Relaxed structures from a DFT study of Rh(C2H4) adsorbed on Al/Rh-terminated RhAl(110)

They can include metastable forms and reference structures, such as a clean host or a free molecule. Learned potentials proposed many of the starting structures, and made any amorphous part.

A slab (Al32C2H4Rh33), relaxed in rev-vdW-DF2 with the first 32 atoms held:
71
Lattice="10.3569 0 0 -3.4523 9.7646 0 0 0 25" pbc="T T F"
Rh 0.863 1.221 6
Al 3.452 1.221 6
Rh 6.042 1.221 6
Al 8.631 1.221 6
Al 0 3.662 6
Rh 2.589 3.662 6
Al 5.178 3.662 6
Rh 7.768 3.662 6
Rh -0.863 6.103 6
Al 1.726 6.103 6
Rh 4.315 6.103 6
Al 6.905 6.103 6
Al -1.726 8.544 6
Rh 0.863 8.544 6
Al 3.452 8.544 6
Rh 6.042 8.544 6
Al 0 0 8.114
Rh 2.589 0 8.114
Al 5.178 0 8.114
Rh 7.768 0 8.114
Rh -0.863 2.441 8.114
Al 1.726 2.441 8.114
Rh 4.315 2.441 8.114
Al 6.905 2.441 8.114
Al -1.726 4.882 8.114
Rh 0.863 4.882 8.114
Al 3.452 4.882 8.114
Rh 6.042 4.882 8.114
Rh -2.589 7.324 8.114
Al 0 7.324 8.114
Rh 2.589 7.324 8.114
Al 5.179 7.324 8.114
Rh 0.865 1.22 10.183
Al 3.45 1.216 10.237
Rh 6.041 1.223 10.182
Al 8.632 1.231 10.239
Al -0.009 3.657 10.236
Rh 2.586 3.663 10.193
Rh 7.762 3.666 10.183
Rh -0.866 6.104 10.182
Rh 4.307 6.107 10.198
Al -1.724 8.545 10.241
Rh 0.876 8.535 10.195
Rh 6.041 8.549 10.187
Al 5.179 3.667 10.253
Al 1.729 6.108 10.267
Al 6.901 6.098 10.262
Al 3.448 8.54 10.267
Rh 7.765 0.058 12.246
Rh 4.309 2.411 12.243
Rh 0.809 4.862 12.242
Rh -0.861 9.763 12.247
Rh 9.488 2.448 12.25
Rh 6.022 4.887 12.268
Rh -2.562 7.34 12.253
Rh 2.569 7.341 12.302
Al 0.018 0.033 12.443
Al 1.704 2.417 12.439
Al 6.902 2.484 12.436
Al 3.366 4.781 12.437
Al 8.586 4.876 12.448
Al -0.001 7.324 12.408
Al 5.248 7.451 12.387
Al 1.724 9.762 12.41
Rh 4.389 6.117 14.117
H 2.145 7.538 15.07
H 1.987 5.74 15.442
C 2.636 6.617 15.392
C 3.837 6.665 16.102
H 4.322 7.623 16.312
H 4.145 5.826 16.736

A slab (Al32C2H4Rh33), relaxed in rev-vdW-DF2 with the first 32 atoms held:
71
Lattice="10.3569 0 0 -3.4523 9.7646 0 0 0 25" pbc="T T F"
Rh 0.863 1.221 6
Al 3.452 1.221 6
Rh 6.042 1.221 6
Al 8.631 1.221 6
Al 0 3.662 6
Rh 2.589 3.662 6
Al 5.178 3.662 6
Rh 7.768 3.662 6
Rh -0.863 6.103 6
Al 1.726 6.103 6
Rh 4.315 6.103 6
Al 6.905 6.103 6
Al -1.726 8.544 6
Rh 0.863 8.544 6
Al 3.452 8.544 6
Rh 6.042 8.544 6
Al 0 0 8.114
Rh 2.589 0 8.114
Al 5.178 0 8.114
Rh 7.768 0 8.114
Rh -0.863 2.441 8.114
Al 1.726 2.441 8.114
Rh 4.315 2.441 8.114
Al 6.905 2.441 8.114
Al -1.726 4.882 8.114
Rh 0.863 4.882 8.114
Al 3.452 4.882 8.114
Rh 6.042 4.882 8.114
Rh -2.589 7.324 8.114
Al 0 7.324 8.114
Rh 2.589 7.324 8.114
Al 5.179 7.324 8.114
Rh 0.865 1.22 10.183
Al 3.451 1.216 10.237
Rh 6.041 1.223 10.182
Al 8.632 1.231 10.239
Al -0.009 3.657 10.236
Rh 2.586 3.663 10.193
Rh 7.762 3.666 10.183
Rh -0.866 6.103 10.182
Rh 4.307 6.107 10.198
Al -1.724 8.545 10.24
Rh 0.876 8.535 10.195
Rh 6.041 8.55 10.187
Al 5.179 3.667 10.253
Al 1.729 6.108 10.267
Al 6.901 6.098 10.262
Al 3.448 8.54 10.267
Rh 7.765 0.058 12.246
Rh 4.31 2.41 12.243
Rh 0.81 4.862 12.242
Rh -0.86 9.763 12.246
Rh 9.488 2.448 12.25
Rh 6.022 4.887 12.268
Rh -2.562 7.34 12.253
Rh 2.57 7.341 12.302
Al 0.018 0.033 12.443
Al 1.704 2.416 12.438
Al 6.902 2.483 12.435
Al 3.367 4.779 12.436
Al 8.587 4.877 12.447
Al -0.001 7.324 12.407
Al 5.25 7.451 12.388
Al 1.724 9.762 12.41
Rh 4.384 6.119 14.117
H 2.139 7.542 15.058
H 1.975 5.744 15.426
C 2.626 6.62 15.384
C 3.822 6.661 16.101
H 4.31 7.616 16.316
H 4.12 5.82 16.737

A slab (Al32C2H4Rh33), relaxed in rev-vdW-DF2 with the first 32 atoms held:
71
Lattice="10.3569 0 0 -3.4523 9.7646 0 0 0 25" pbc="T T F"
Rh 0.863 1.221 6
Al 3.452 1.221 6
Rh 6.042 1.221 6
Al 8.631 1.221 6
Al 0 3.662 6
Rh 2.589 3.662 6
Al 5.178 3.662 6
Rh 7.768 3.662 6
Rh -0.863 6.103 6
Al 1.726 6.103 6
Rh 4.315 6.103 6
Al 6.905 6.103 6
Al -1.726 8.544 6
Rh 0.863 8.544 6
Al 3.452 8.544 6
Rh 6.042 8.544 6
Al 0 0 8.114
Rh 2.589 0 8.114
Al 5.178 0 8.114
Rh 7.768 0 8.114
Rh -0.863 2.441 8.114
Al 1.726 2.441 8.114
Rh 4.315 2.441 8.114
Al 6.905 2.441 8.114
Al -1.726 4.882 8.114
Rh 0.863 4.882 8.114
Al 3.452 4.882 8.114
Rh 6.042 4.882 8.114
Rh -2.589 7.324 8.114
Al 0 7.324 8.114
Rh 2.589 7.324 8.114
Al 5.179 7.324 8.114
Rh 0.862 1.223 10.182
Al 3.454 1.231 10.239
Rh 6.043 1.22 10.183
Al 8.629 1.216 10.237
Rh 2.583 3.666 10.183
Al 5.169 3.657 10.236
Rh 7.764 3.663 10.193
Rh -0.872 6.107 10.198
Rh 4.313 6.104 10.182
Rh 0.862 8.549 10.187
Al 3.455 8.545 10.24
Rh 6.054 8.535 10.195
Al 0 3.668 10.253
Al 1.722 6.098 10.262
Al 6.907 6.108 10.267
Al -1.731 8.541 10.267
Rh 2.587 0.058 12.246
Rh 9.487 2.411 12.243
Rh 5.987 4.862 12.242
Rh 4.318 9.763 12.247
Rh 4.309 2.448 12.25
Rh 0.844 4.887 12.268
Rh 2.616 7.34 12.253
Rh 7.747 7.341 12.302
Al 5.196 0.033 12.443
Al 6.882 2.417 12.439
Al 1.724 2.484 12.436
Al 8.544 4.781 12.436
Al 3.408 4.877 12.448
Al 5.177 7.324 12.407
Al 0.07 7.451 12.388
Al 6.902 9.762 12.41
Rh -0.792 6.116 14.118
H 7.305 7.521 15.059
H 7.164 5.722 15.437
C 7.804 6.606 15.387
C -1.355 6.669 16.1
H -0.881 7.632 16.308
H -1.041 5.836 16.739

A slab (Al32C2H4Rh33), relaxed in rev-vdW-DF2 with the first 32 atoms held:
71
Lattice="10.3569 0 0 -3.4523 9.7646 0 0 0 25" pbc="T T F"
Rh 0.863 1.221 6
Al 3.452 1.221 6
Rh 6.042 1.221 6
Al 8.631 1.221 6
Al 0 3.662 6
Rh 2.589 3.662 6
Al 5.178 3.662 6
Rh 7.768 3.662 6
Rh -0.863 6.103 6
Al 1.726 6.103 6
Rh 4.315 6.103 6
Al 6.905 6.103 6
Al -1.726 8.544 6
Rh 0.863 8.544 6
Al 3.452 8.544 6
Rh 6.042 8.544 6
Al 0 0 8.114
Rh 2.589 0 8.114
Al 5.178 0 8.114
Rh 7.768 0 8.114
Rh -0.863 2.441 8.114
Al 1.726 2.441 8.114
Rh 4.315 2.441 8.114
Al 6.905 2.441 8.114
Al -1.726 4.882 8.114
Rh 0.863 4.882 8.114
Al 3.452 4.882 8.114
Rh 6.042 4.882 8.114
Rh -2.589 7.324 8.114
Al 0 7.324 8.114
Rh 2.589 7.324 8.114
Al 5.179 7.324 8.114
Rh 0.859 1.223 10.184
Al 3.452 1.231 10.237
Rh 6.041 1.221 10.181
Al 8.63 1.221 10.242
Rh 2.586 3.664 10.18
Al 5.169 3.659 10.238
Rh 7.763 3.664 10.191
Rh -0.866 6.105 10.192
Rh 4.311 6.106 10.184
Rh 0.86 8.548 10.191
Al 3.452 8.545 10.242
Rh 6.05 8.538 10.195
Al 0.005 3.669 10.264
Al 1.721 6.096 10.264
Al 6.906 6.109 10.263
Al -1.732 8.541 10.263
Rh 7.764 0.002 12.246
Rh 2.582 0.056 12.242
Rh 5.987 4.87 12.242
Rh 4.308 2.446 12.25
Rh 9.484 2.421 12.254
Rh 0.859 4.885 12.287
Rh 2.606 7.339 12.254
Rh 7.736 7.345 12.289
Al 5.188 0.027 12.432
Al 10.348 0.002 12.418
Al 6.883 2.423 12.433
Al 1.72 2.482 12.444
Al 8.544 4.811 12.403
Al 3.412 4.875 12.444
Al 5.175 7.332 12.421
Al 0.04 7.429 12.404
Rh -0.795 6.054 14.13
H -1.916 8.379 15.216
H 7.043 6.288 15.312
C -1.516 7.455 15.637
C 8.066 6.298 15.693
H -0.633 7.574 16.275
H 8.321 5.483 16.379

A slab (Al32C2H4Rh33), relaxed in rev-vdW-DF2 with the first 32 atoms held:
71
Lattice="10.3569 0 0 -3.4523 9.7646 0 0 0 25" pbc="T T F"
Rh 0.863 1.221 6
Al 3.452 1.221 6
Rh 6.042 1.221 6
Al 8.631 1.221 6
Al 0 3.662 6
Rh 2.589 3.662 6
Al 5.178 3.662 6
Rh 7.768 3.662 6
Rh -0.863 6.103 6
Al 1.726 6.103 6
Rh 4.315 6.103 6
Al 6.905 6.103 6
Al -1.726 8.544 6
Rh 0.863 8.544 6
Al 3.452 8.544 6
Rh 6.042 8.544 6
Al 0 0 8.114
Rh 2.589 0 8.114
Al 5.178 0 8.114
Rh 7.768 0 8.114
Rh -0.863 2.441 8.114
Al 1.726 2.441 8.114
Rh 4.315 2.441 8.114
Al 6.905 2.441 8.114
Al -1.726 4.882 8.114
Rh 0.863 4.882 8.114
Al 3.452 4.882 8.114
Rh 6.042 4.882 8.114
Rh -2.589 7.324 8.114
Al 0 7.324 8.114
Rh 2.589 7.324 8.114
Al 5.179 7.324 8.114
Rh 0.872 1.214 10.195
Rh 6.038 1.225 10.19
Al 8.63 1.221 10.242
Al -0.001 3.661 10.241
Rh 2.586 3.664 10.184
Al 5.178 3.672 10.238
Rh 7.767 3.662 10.181
Rh -0.868 6.105 10.191
Rh 4.313 6.105 10.18
Al 6.895 6.1 10.237
Rh 0.859 8.545 10.192
Rh 6.038 8.547 10.183
Al 3.446 1.218 10.263
Al 1.73 6.11 10.262
Al 3.447 8.537 10.265
Al -1.724 8.55 10.264
Rh 9.491 2.443 12.246
Rh 4.308 2.496 12.244
Rh 7.713 7.31 12.241
Rh 2.561 0.024 12.29
Rh 7.784 0.016 12.255
Rh 0.854 4.861 12.252
Rh 6.035 4.888 12.25
Rh 2.584 7.325 12.286
Al 10.352 0.007 12.416
Al 5.218 0.107 12.394
Al 1.717 2.441 12.422
Al 6.915 2.468 12.434
Al 3.447 4.922 12.442
Al 8.609 4.864 12.432
Al -0.086 7.249 12.414
Al 5.138 7.317 12.446
Rh 0.946 8.509 14.129
H -1.651 8.86 15.132
H 3.425 0.991 15.442
C -0.672 8.692 15.584
C 0.225 9.744 15.767
H -0.574 7.762 16.154
H 1.039 9.67 16.495
